Relaxed structures from a DFT study of P on Cu's site at the 1/2⟨110⟩ edge dislocation in Cu (Fm-3m)

They can include metastable forms and reference structures, such as a clean host or a free molecule. Learned potentials proposed many of the starting structures, and made any amorphous part.

The defect in the dipole's cell (Cu743P), relaxed in PBEsol with the first 506 atoms held:
744
Lattice="39.2928 0 0 0.0652 24.6673 2.1821 0 0 8.7284" pbc="T T T"
Cu 5.089 1.185 0.643
Cu 7.713 1.241 0.63
Cu 12.999 1.242 0.629
Cu 15.63 1.194 0.639
Cu 10.354 1.254 0.627
Cu 18.799 7.198 0.646
Cu 23.487 0.863 0.704
Cu 20.872 0.974 0.684
Cu 18.251 1.096 0.66
Cu 4.413 7.314 0.707
Cu 16.393 7.328 0.745
Cu 6.801 7.376 0.841
Cu 14.007 7.36 0.882
Cu 9.194 7.347 0.952
Cu 11.606 7.337 0.968
Cu 11.69 3.262 1.247
Cu 1.09 3.043 1.344
Cu 19.637 3.057 1.338
Cu 3.714 3.163 1.313
Cu 6.355 3.248 1.277
Cu 14.358 3.248 1.267
Cu 17.007 3.177 1.303
Cu 9.016 3.266 1.251
Cu 25.071 9.005 1.345
Cu 27.552 8.967 1.328
Cu 30.038 8.955 1.322
Cu 32.524 8.962 1.328
Cu 35.009 8.998 1.342
Cu 27.433 2.8 1.384
Cu 22.25 2.94 1.364
Cu 24.846 2.852 1.379
Cu 22.6 9.085 1.366
Cu 37.483 9.075 1.36
Cu 0.648 9.191 1.385
Cu 20.147 9.207 1.397
Cu 3.089 9.328 1.43
Cu 17.708 9.346 1.448
Cu 22.742 15.31 1.433
Cu 5.526 9.432 1.498
Cu 15.269 9.433 1.52
Cu 20.303 15.45 1.482
Cu 5.437 15.64 1.531
Cu 15.375 15.643 1.532
Cu 17.848 15.568 1.511
Cu 7.921 15.679 1.546
Cu 12.893 15.679 1.548
Cu 10.399 9.442 1.607
Cu 12.832 9.444 1.587
Cu 7.966 9.455 1.571
Cu 10.407 15.689 1.554
Cu 10.356 5.27 1.825
Cu 13.034 5.269 1.841
Cu 4.961 5.233 1.935
Cu 15.742 5.24 1.909
Cu 7.671 5.276 1.856
Cu 21.044 5.02 2.031
Cu 38.989 5.01 2.039
Cu 2.3 5.124 2.001
Cu 18.425 5.138 1.986
Cu 28.745 4.833 2.072
Cu 31.298 4.831 2.073
Cu 23.625 4.925 2.056
Cu 26.189 4.862 2.068
Cu 33.853 4.858 2.071
Cu 36.414 4.918 2.061
Cu 23.883 11.112 2.106
Cu 26.346 11.054 2.075
Cu 21.429 11.22 2.137
Cu 24.061 17.325 2.143
Cu 1.818 11.341 2.164
Cu 18.982 11.357 2.171
Cu 4.266 11.46 2.203
Cu 6.72 11.522 2.248
Cu 16.533 11.468 2.212
Cu 21.652 17.459 2.234
Cu 24.803 23.457 2.235
Cu 22.181 23.559 2.213
Cu 19.561 23.681 2.189
Cu 3.9 23.779 2.171
Cu 16.947 23.789 2.17
Cu 6.506 23.856 2.16
Cu 9.114 23.892 2.158
Cu 11.727 23.894 2.159
Cu 14.338 23.862 2.16
Cu 9.175 11.532 2.286
Cu 11.625 11.528 2.291
Cu 14.078 11.518 2.26
Cu 19.193 17.585 2.266
Cu 6.636 17.729 2.274
Cu 14.188 17.732 2.275
Cu 16.699 17.677 2.273
Cu 9.154 17.755 2.276
Cu 11.671 17.755 2.277
Cu 3.779 1.138 2.835
Cu 6.399 1.22 2.817
Cu 14.316 1.224 2.814
Cu 16.941 1.15 2.831
Cu 9.031 1.251 2.81
Cu 11.678 1.251 2.809
Cu 24.998 6.94 2.784
Cu 27.512 6.899 2.781
Cu 30.03 6.886 2.78
Cu 32.547 6.896 2.782
Cu 35.064 6.934 2.784
Cu 22.495 7.017 2.787
Cu 37.572 7.008 2.784
Cu 0.765 7.115 2.794
Cu 20.02 7.13 2.805
Cu 3.209 7.248 2.841
Cu 25.143 13.148 2.826
Cu 24.791 0.82 2.893
Cu 22.18 0.915 2.877
Cu 19.562 1.036 2.854
Cu 17.591 7.269 2.869
Cu 22.69 13.235 2.871
Cu 20.244 13.369 2.907
Cu 3.01 13.484 2.937
Cu 17.794 13.494 2.938
Cu 5.608 7.36 2.953
Cu 15.2 7.36 2.996
Cu 5.47 13.57 2.965
Cu 7.936 13.607 2.993
Cu 10.403 13.612 3.007
Cu 12.869 13.604 2.997
Cu 15.334 13.572 2.97
Cu 20.692 19.578 3.042
Cu 18.099 19.684 3.009
Cu 5.306 19.753 2.991
Cu 7.864 19.8 2.985
Cu 10.417 19.815 2.985
Cu 12.971 19.803 2.987
Cu 15.529 19.76 2.993
Cu 12.81 7.347 3.118
Cu 7.995 7.365 3.088
Cu 23.334 19.458 3.099
Cu 10.399 7.336 3.155
Cu 7.683 3.263 3.444
Cu 10.353 3.264 3.428
Cu 13.026 3.259 3.437
Cu 20.946 2.996 3.534
Cu 2.4 3.104 3.512
Cu 18.324 3.12 3.504
Cu 5.032 3.214 3.477
Cu 15.685 3.222 3.467
Cu 23.833 9.04 3.537
Cu 26.311 8.982 3.518
Cu 28.795 8.958 3.506
Cu 31.281 8.956 3.506
Cu 33.767 8.975 3.517
Cu 36.248 9.031 3.533
Cu 26.14 2.821 3.565
Cu 23.549 2.892 3.555
Cu 21.371 9.142 3.562
Cu 38.715 9.129 3.553
Cu 1.87 9.259 3.587
Cu 18.926 9.278 3.602
Cu 4.307 9.389 3.643
Cu 23.96 15.253 3.582
Cu 21.523 15.38 3.643
Cu 14.05 9.445 3.74
Cu 16.489 9.4 3.664
Cu 6.747 9.452 3.719
Cu 19.077 15.513 3.68
Cu 4.199 15.605 3.705
Cu 16.613 15.611 3.704
Cu 6.678 15.664 3.721
Cu 9.164 15.687 3.733
Cu 11.65 15.686 3.735
Cu 14.135 15.665 3.723
Cu 22.108 21.536 3.732
Cu 19.487 21.659 3.703
Cu 6.545 21.821 3.673
Cu 14.296 21.827 3.674
Cu 16.885 21.76 3.683
Cu 9.128 21.856 3.671
Cu 11.711 21.858 3.672
Cu 9.183 9.448 3.778
Cu 11.615 9.441 3.786
Cu 9.018 5.274 4.016
Cu 11.693 5.269 4.009
Cu 17.093 5.196 4.133
Cu 6.315 5.265 4.074
Cu 14.385 5.262 4.051
Cu 24.909 4.889 4.246
Cu 35.132 4.884 4.25
Cu 22.338 4.968 4.228
Cu 37.699 4.961 4.234
Cu 0.993 5.065 4.204
Cu 19.741 5.077 4.194
Cu 3.622 5.183 4.154
Cu 27.579 11.041 4.244
Cu 27.468 4.844 4.253
Cu 30.021 4.828 4.255
Cu 32.575 4.841 4.255
Cu 25.114 11.077 4.273
Cu 22.654 11.16 4.304
Cu 20.205 11.288 4.336
Cu 5.203 23.822 4.347
Cu 15.642 23.831 4.346
Cu 7.809 23.879 4.34
Cu 10.42 23.897 4.341
Cu 13.033 23.882 4.341
Cu 3.041 11.406 4.365
Cu 17.758 11.419 4.373
Cu 5.492 11.499 4.407
Cu 15.305 11.501 4.418
Cu 22.862 17.388 4.38
Cu 20.428 17.526 4.438
Cu 23.492 23.503 4.407
Cu 20.87 23.62 4.383
Cu 18.253 23.739 4.361
Cu 7.948 11.531 4.452
Cu 10.4 11.53 4.475
Cu 12.851 11.526 4.461
Cu 17.949 17.636 4.453
Cu 5.379 17.704 4.455
Cu 7.895 17.745 4.457
Cu 12.93 17.747 4.459
Cu 15.445 17.709 4.456
Cu 10.413 17.758 4.459
Cu 20.872 0.974 5.048
Cu 18.251 1.096 5.024
Cu 5.089 1.185 5.007
Cu 7.713 1.241 4.994
Cu 12.999 1.242 4.993
Cu 15.63 1.194 5.003
Cu 10.354 1.254 4.991
Cu 26.254 6.915 4.964
Cu 28.771 6.889 4.962
Cu 31.288 6.888 4.963
Cu 33.806 6.911 4.966
Cu 23.744 6.974 4.967
Cu 36.32 6.966 4.966
Cu 21.253 7.069 4.975
Cu 38.819 7.058 4.969
Cu 1.993 7.179 4.992
Cu 18.799 7.198 5.011
Cu 23.916 13.183 5.031
Cu 23.487 0.863 5.068
Cu 4.413 7.314 5.071
Cu 16.393 7.328 5.109
Cu 21.467 13.3 5.072
Cu 19.02 13.436 5.105
Cu 4.239 13.533 5.133
Cu 16.565 13.54 5.136
Cu 6.801 7.376 5.206
Cu 14.007 7.36 5.246
Cu 6.703 13.594 5.162
Cu 9.17 13.612 5.185
Cu 11.636 13.61 5.187
Cu 14.101 13.593 5.167
Cu 22.005 19.517 5.248
Cu 19.391 19.634 5.205
Cu 16.812 19.727 5.182
Cu 6.586 19.781 5.169
Cu 9.141 19.811 5.166
Cu 11.694 19.812 5.167
Cu 14.249 19.785 5.171
Cu 9.194 7.347 5.316
Cu 11.606 7.337 5.332
Cu 6.355 3.248 5.641
Cu 14.358 3.248 5.632
Cu 9.016 3.266 5.615
Cu 11.69 3.262 5.612
Cu 27.433 2.8 5.749
Cu 22.25 2.94 5.728
Cu 24.846 2.852 5.743
Cu 1.09 3.043 5.708
Cu 19.637 3.057 5.702
Cu 3.714 3.163 5.677
Cu 17.007 3.177 5.668
Cu 25.071 9.005 5.709
Cu 27.552 8.967 5.693
Cu 30.038 8.955 5.686
Cu 32.524 8.962 5.692
Cu 35.009 8.998 5.707
Cu 22.6 9.085 5.73
Cu 37.483 9.075 5.724
Cu 0.648 9.191 5.75
Cu 20.147 9.207 5.761
Cu 3.089 9.328 5.794
Cu 17.708 9.346 5.812
Cu 22.742 15.31 5.798
Cu 20.303 15.45 5.846
Cu 5.526 9.432 5.862
Cu 15.269 9.433 5.884
Cu 7.966 9.455 5.936
Cu 5.437 15.64 5.896
Cu 15.375 15.643 5.896
Cu 17.848 15.568 5.875
Cu 7.921 15.679 5.91
Cu 10.407 15.689 5.918
Cu 12.893 15.679 5.912
Cu 23.424 21.477 5.933
Cu 20.795 21.598 5.898
Cu 18.184 21.713 5.874
Cu 5.251 21.791 5.859
Cu 7.837 21.843 5.854
Cu 13.003 21.847 5.855
Cu 15.589 21.798 5.86
Cu 10.42 21.861 5.854
Cu 10.399 9.442 5.971
Cu 12.832 9.444 5.951
Cu 7.671 5.276 6.22
Cu 10.356 5.27 6.189
Cu 13.034 5.268 6.205
Cu 18.425 5.138 6.35
Cu 4.961 5.233 6.299
Cu 15.742 5.24 6.273
Cu 28.745 4.833 6.436
Cu 31.298 4.831 6.437
Cu 23.625 4.925 6.421
Cu 26.189 4.862 6.432
Cu 33.853 4.858 6.435
Cu 36.414 4.918 6.425
Cu 21.044 5.02 6.395
Cu 38.989 5.01 6.403
Cu 2.3 5.124 6.365
Cu 26.346 11.054 6.439
Cu 23.883 11.112 6.471
Cu 21.429 11.22 6.501
Cu 1.818 11.341 6.528
Cu 18.982 11.357 6.535
Cu 24.061 17.325 6.507
Cu 3.9 23.779 6.536
Cu 16.947 23.789 6.534
Cu 6.506 23.856 6.524
Cu 9.114 23.892 6.523
Cu 11.727 23.894 6.523
Cu 14.338 23.862 6.525
Cu 4.266 11.46 6.567
Cu 6.72 11.522 6.612
Cu 9.175 11.532 6.65
Cu 14.078 11.518 6.624
Cu 16.533 11.468 6.577
Cu 21.652 17.459 6.599
Cu 19.193 17.585 6.631
Cu 6.636 17.729 6.638
Cu 14.188 17.732 6.639
Cu 16.699 17.677 6.637
Cu 9.154 17.755 6.641
Cu 11.671 17.755 6.642
Cu 24.803 23.457 6.599
Cu 22.181 23.559 6.577
Cu 19.561 23.681 6.553
Cu 11.625 11.528 6.655
Cu 24.998 6.94 7.148
Cu 27.512 6.899 7.145
Cu 30.03 6.886 7.144
Cu 32.547 6.896 7.146
Cu 35.064 6.934 7.148
Cu 37.572 7.008 7.148
Cu 22.18 0.915 7.241
Cu 19.562 1.036 7.218
Cu 3.779 1.138 7.199
Cu 6.399 1.22 7.181
Cu 14.316 1.224 7.178
Cu 16.941 1.15 7.195
Cu 9.031 1.251 7.173
Cu 11.678 1.251 7.173
Cu 22.495 7.017 7.151
Cu 0.765 7.115 7.157
Cu 20.02 7.13 7.168
Cu 3.209 7.248 7.204
Cu 17.591 7.269 7.233
Cu 25.143 13.148 7.19
Cu 22.69 13.235 7.235
Cu 24.791 0.82 7.256
Cu 5.608 7.36 7.316
Cu 20.244 13.369 7.271
Cu 3.01 13.484 7.302
Cu 17.794 13.494 7.303
Cu 5.47 13.57 7.33
Cu 15.334 13.572 7.334
Cu 7.864 19.8 7.349
Cu 10.417 19.815 7.349
Cu 15.2 7.36 7.36
Cu 7.936 13.607 7.357
Cu 10.403 13.612 7.371
Cu 12.869 13.604 7.362
Cu 20.692 19.578 7.406
Cu 18.099 19.684 7.374
Cu 5.306 19.753 7.355
Cu 12.971 19.803 7.351
Cu 15.529 19.76 7.357
Cu 10.399 7.336 7.519
Cu 12.809 7.347 7.482
Cu 7.995 7.365 7.452
Cu 23.334 19.458 7.463
Cu 5.032 3.214 7.841
Cu 15.685 3.222 7.83
Cu 7.683 3.263 7.808
Cu 10.353 3.264 7.792
Cu 13.026 3.259 7.801
Cu 26.14 2.821 7.929
Cu 23.549 2.892 7.919
Cu 20.946 2.996 7.898
Cu 2.4 3.104 7.875
Cu 18.324 3.12 7.868
Cu 23.833 9.04 7.901
Cu 26.311 8.982 7.882
Cu 28.795 8.958 7.869
Cu 31.281 8.956 7.869
Cu 33.767 8.975 7.881
Cu 36.248 9.031 7.896
Cu 21.371 9.142 7.926
Cu 38.715 9.129 7.917
Cu 23.96 15.253 7.947
Cu 1.87 9.259 7.951
Cu 18.926 9.278 7.965
Cu 4.307 9.389 8.007
Cu 16.489 9.4 8.028
Cu 21.523 15.379 8.007
Cu 19.077 15.513 8.045
Cu 6.545 21.821 8.037
Cu 14.296 21.827 8.038
Cu 16.885 21.76 8.048
Cu 9.128 21.856 8.036
Cu 11.711 21.858 8.036
Cu 9.183 9.448 8.142
Cu 14.05 9.445 8.104
Cu 6.747 9.452 8.083
Cu 4.199 15.605 8.07
Cu 16.613 15.611 8.069
Cu 6.678 15.664 8.086
Cu 9.164 15.687 8.098
Cu 11.65 15.686 8.099
Cu 14.135 15.665 8.088
Cu 22.108 21.536 8.097
Cu 19.487 21.659 8.067
Cu 11.615 9.441 8.15
Cu 6.315 5.265 8.438
Cu 9.018 5.274 8.38
Cu 11.693 5.269 8.373
Cu 14.385 5.262 8.414
Cu 3.622 5.183 8.518
Cu 17.093 5.196 8.497
Cu 27.468 4.844 8.616
Cu 30.021 4.828 8.618
Cu 32.575 4.841 8.619
Cu 24.909 4.889 8.609
Cu 35.132 4.884 8.613
Cu 22.338 4.968 8.592
Cu 37.699 4.961 8.597
Cu 0.993 5.065 8.568
Cu 19.741 5.077 8.558
Cu 27.579 11.041 8.608
Cu 25.114 11.077 8.637
Cu 22.654 11.16 8.668
Cu 20.205 11.288 8.699
Cu 3.041 11.406 8.729
Cu 17.758 11.419 8.737
Cu 22.862 17.388 8.744
Cu 20.87 23.62 8.748
Cu 18.253 23.739 8.725
Cu 5.203 23.822 8.711
Cu 15.642 23.831 8.711
Cu 7.809 23.879 8.705
Cu 10.42 23.897 8.706
Cu 13.033 23.882 8.706
Cu 5.492 11.499 8.771
Cu 7.948 11.531 8.816
Cu 10.4 11.53 8.839
Cu 12.851 11.526 8.825
Cu 15.305 11.501 8.782
Cu 20.428 17.526 8.803
Cu 17.949 17.636 8.818
Cu 5.379 17.704 8.82
Cu 7.895 17.745 8.822
Cu 12.93 17.747 8.823
Cu 15.445 17.709 8.821
Cu 10.413 17.758 8.824
Cu 23.492 23.503 8.771
Cu 26.254 6.915 9.328
Cu 28.771 6.889 9.326
Cu 31.288 6.888 9.327
Cu 33.806 6.911 9.329
Cu 23.744 6.974 9.331
Cu 36.32 6.966 9.33
Cu 21.253 7.069 9.338
Cu 38.819 7.058 9.332
Cu 1.993 7.179 9.356
Cu 23.916 13.183 9.396
Cu 21.467 13.3 9.436
Cu 19.02 13.436 9.47
Cu 4.239 13.533 9.498
Cu 16.565 13.54 9.501
Cu 6.703 13.594 9.527
Cu 9.17 13.612 9.549
Cu 14.101 13.593 9.532
Cu 16.812 19.727 9.546
Cu 6.586 19.781 9.534
Cu 9.141 19.811 9.531
Cu 11.694 19.812 9.532
Cu 14.249 19.785 9.536
Cu 11.636 13.61 9.552
Cu 22.005 19.517 9.613
Cu 19.391 19.634 9.57
Cu 18.184 21.713 10.239
Cu 5.251 21.791 10.224
Cu 7.837 21.843 10.218
Cu 13.003 21.847 10.22
Cu 15.589 21.798 10.224
Cu 10.42 21.861 10.219
Cu 23.424 21.477 10.297
Cu 20.795 21.598 10.263
Cu 31.321 0.749 0.716
Cu 26.094 0.788 0.715
Cu 28.703 0.755 0.719
Cu 33.927 0.78 0.715
Cu 36.53 0.851 0.705
Cu 39.144 0.962 0.687
Cu 2.469 1.083 0.664
Cu 30.018 2.782 1.386
Cu 32.6 2.796 1.386
Cu 35.183 2.845 1.382
Cu 37.774 2.929 1.367
Cu 25.18 15.215 1.363
Cu 34.921 15.219 1.367
Cu 37.372 15.281 1.43
Cu 0.513 15.437 1.483
Cu 2.966 15.558 1.512
Cu 28.847 17.303 1.915
Cu 31.261 17.295 1.916
Cu 26.448 17.28 2.008
Cu 33.686 17.354 2.032
Cu 28.812 11.034 2.053
Cu 31.279 11.034 2.052
Cu 33.744 11.05 2.073
Cu 36.207 11.103 2.102
Cu 38.663 11.206 2.131
Cu 36.092 17.272 2.13
Cu 38.476 17.447 2.236
Cu 27.426 23.407 2.249
Cu 32.715 23.393 2.246
Cu 35.342 23.44 2.234
Cu 37.963 23.549 2.213
Cu 1.288 23.67 2.191
Cu 1.635 17.575 2.268
Cu 4.126 17.67 2.272
Cu 30.065 23.399 2.253
Cu 27.598 13.118 2.781
Cu 30.049 13.112 2.764
Cu 32.503 13.12 2.782
Cu 34.955 13.145 2.826
Cu 30.016 0.744 2.897
Cu 27.398 0.767 2.9
Cu 32.626 0.759 2.897
Cu 35.227 0.809 2.893
Cu 37.832 0.899 2.877
Cu 1.158 1.022 2.858
Cu 37.406 13.224 2.871
Cu 0.562 13.354 2.905
Cu 0.156 19.568 3.039
Cu 2.739 19.675 3.008
Cu 36.85 19.426 3.082
Cu 26.034 19.383 3.18
Cu 28.722 19.374 3.231
Cu 31.354 19.361 3.237
P 34.009 19.423 3.223
Cu 39.074 2.982 3.538
Cu 26.399 15.199 3.507
Cu 28.833 15.199 3.456
Cu 31.264 15.19 3.456
Cu 33.706 15.211 3.507
Cu 28.726 2.786 3.566
Cu 31.31 2.786 3.567
Cu 33.891 2.816 3.567
Cu 36.477 2.883 3.557
Cu 36.141 15.25 3.588
Cu 38.584 15.364 3.644
Cu 1.736 15.503 3.682
Cu 35.391 21.38 3.746
Cu 38.029 21.523 3.732
Cu 1.357 21.649 3.702
Cu 3.956 21.752 3.684
Cu 24.743 21.43 3.771
Cu 27.394 21.387 3.802
Cu 30.056 21.386 3.818
Cu 32.727 21.36 3.795
Cu 27.641 17.291 4.134
Cu 30.045 17.303 4.089
Cu 30.045 11.031 4.232
Cu 32.512 11.037 4.243
Cu 32.438 17.25 4.153
Cu 34.849 17.333 4.236
Cu 34.977 11.07 4.27
Cu 37.437 11.149 4.3
Cu 0.596 11.272 4.329
Cu 25.254 17.287 4.259
Cu 37.257 17.367 4.385
Cu 0.398 17.515 4.442
Cu 26.112 23.426 4.427
Cu 28.745 23.398 4.435
Cu 31.402 23.385 4.428
Cu 34.031 23.404 4.42
Cu 36.64 23.479 4.401
Cu 39.269 23.607 4.384
Cu 2.594 23.728 4.363
Cu 2.877 17.627 4.454
Cu 2.469 1.082 5.028
Cu 26.371 13.128 4.984
Cu 28.824 13.114 4.95
Cu 31.275 13.111 4.951
Cu 33.729 13.127 4.981
Cu 36.181 13.178 5.031
Cu 26.094 0.788 5.08
Cu 28.705 0.753 5.081
Cu 31.317 0.754 5.08
Cu 33.927 0.782 5.082
Cu 36.533 0.857 5.069
Cu 39.143 0.963 5.05
Cu 38.632 13.286 5.07
Cu 1.785 13.423 5.103
Cu 38.121 19.505 5.249
Cu 1.445 19.624 5.205
Cu 4.024 19.719 5.18
Cu 24.679 19.411 5.321
Cu 35.444 19.416 5.321
Cu 27.386 19.373 5.395
Cu 30.061 19.373 5.425
Cu 32.736 19.363 5.399
Cu 30.051 15.2 5.634
Cu 30.017 2.784 5.75
Cu 35.183 2.845 5.746
Cu 37.775 2.931 5.731
Cu 25.18 15.215 5.727
Cu 27.619 15.197 5.658
Cu 32.484 15.188 5.663
Cu 34.923 15.225 5.72
Cu 32.6 2.796 5.751
Cu 37.364 15.296 5.802
Cu 0.51 15.439 5.847
Cu 2.965 15.559 5.876
Cu 36.708 21.47 5.93
Cu 39.344 21.587 5.896
Cu 2.658 21.703 5.874
Cu 26.067 21.399 5.97
Cu 28.726 21.384 5.993
Cu 31.401 21.382 5.994
Cu 34.063 21.409 5.996
Cu 28.844 17.302 6.281
Cu 31.259 17.301 6.29
Cu 28.812 11.034 6.418
Cu 31.278 11.031 6.417
Cu 33.744 11.05 6.437
Cu 26.447 17.28 6.373
Cu 33.661 17.272 6.377
Cu 36.207 11.103 6.466
Cu 38.664 11.205 6.495
Cu 36.047 17.323 6.501
Cu 38.464 17.447 6.602
Cu 1.632 17.575 6.631
Cu 4.126 17.67 6.637
Cu 27.428 23.407 6.614
Cu 30.07 23.393 6.613
Cu 32.71 23.407 6.612
Cu 35.343 23.455 6.601
Cu 37.961 23.549 6.575
Cu 1.286 23.669 6.555
Cu 27.598 13.118 7.146
Cu 30.051 13.113 7.129
Cu 32.501 13.113 7.146
Cu 37.837 0.905 7.243
Cu 1.16 1.023 7.222
Cu 34.955 13.145 7.186
Cu 37.408 13.22 7.234
Cu 27.399 0.766 7.264
Cu 30.011 0.75 7.264
Cu 32.624 0.76 7.265
Cu 35.229 0.81 7.26
Cu 0.562 13.356 7.269
Cu 0.145 19.565 7.402
Cu 2.738 19.674 7.371
Cu 26.033 19.384 7.544
Cu 36.791 19.451 7.458
Cu 28.726 19.372 7.594
Cu 31.403 19.375 7.598
Cu 34.088 19.377 7.561
Cu 28.837 15.2 7.821
Cu 31.271 15.201 7.825
Cu 28.724 2.788 7.932
Cu 31.309 2.787 7.932
Cu 33.891 2.817 7.931
Cu 36.477 2.884 7.922
Cu 39.076 2.984 7.903
Cu 26.401 15.199 7.871
Cu 33.704 15.192 7.871
Cu 36.145 15.242 7.945
Cu 38.583 15.367 8.008
Cu 1.736 15.502 8.045
Cu 3.957 21.751 8.047
Cu 24.743 21.429 8.134
Cu 35.397 21.418 8.138
Cu 38.036 21.527 8.087
Cu 1.357 21.647 8.066
Cu 27.395 21.386 8.167
Cu 30.059 21.383 8.171
Cu 32.73 21.386 8.171
Cu 30.056 17.306 8.449
Cu 27.646 17.291 8.498
Cu 32.471 17.295 8.508
Cu 30.047 11.033 8.598
Cu 32.512 11.039 8.608
Cu 34.976 11.072 8.633
Cu 25.256 17.287 8.623
Cu 34.859 17.271 8.623
Cu 37.436 11.148 8.664
Cu 0.597 11.27 8.692
Cu 37.254 17.378 8.739
Cu 39.271 23.609 8.748
Cu 2.594 23.727 8.727
Cu 0.399 17.513 8.802
Cu 2.876 17.627 8.817
Cu 26.113 23.426 8.79
Cu 28.747 23.397 8.797
Cu 31.389 23.399 8.793
Cu 34.03 23.417 8.789
Cu 36.655 23.495 8.768
Cu 26.371 13.127 9.348
Cu 28.825 13.114 9.315
Cu 31.279 13.122 9.317
Cu 33.728 13.129 9.349
Cu 36.18 13.176 9.394
Cu 38.634 13.279 9.432
Cu 1.785 13.423 9.468
Cu 4.023 19.718 9.544
Cu 38.131 19.503 9.602
Cu 1.446 19.622 9.566
Cu 24.678 19.411 9.685
Cu 35.462 19.386 9.698
Cu 27.384 19.374 9.757
Cu 30.055 19.373 9.778
Cu 32.717 19.389 9.771
Cu 27.619 15.196 10.022
Cu 30.053 15.199 9.996
Cu 32.496 15.221 10.031
Cu 2.66 21.703 10.238
Cu 26.065 21.399 10.334
Cu 31.371 21.394 10.348
Cu 34.073 21.387 10.318
Cu 36.733 21.466 10.285
Cu 0.054 21.589 10.26
Cu 28.724 21.385 10.356
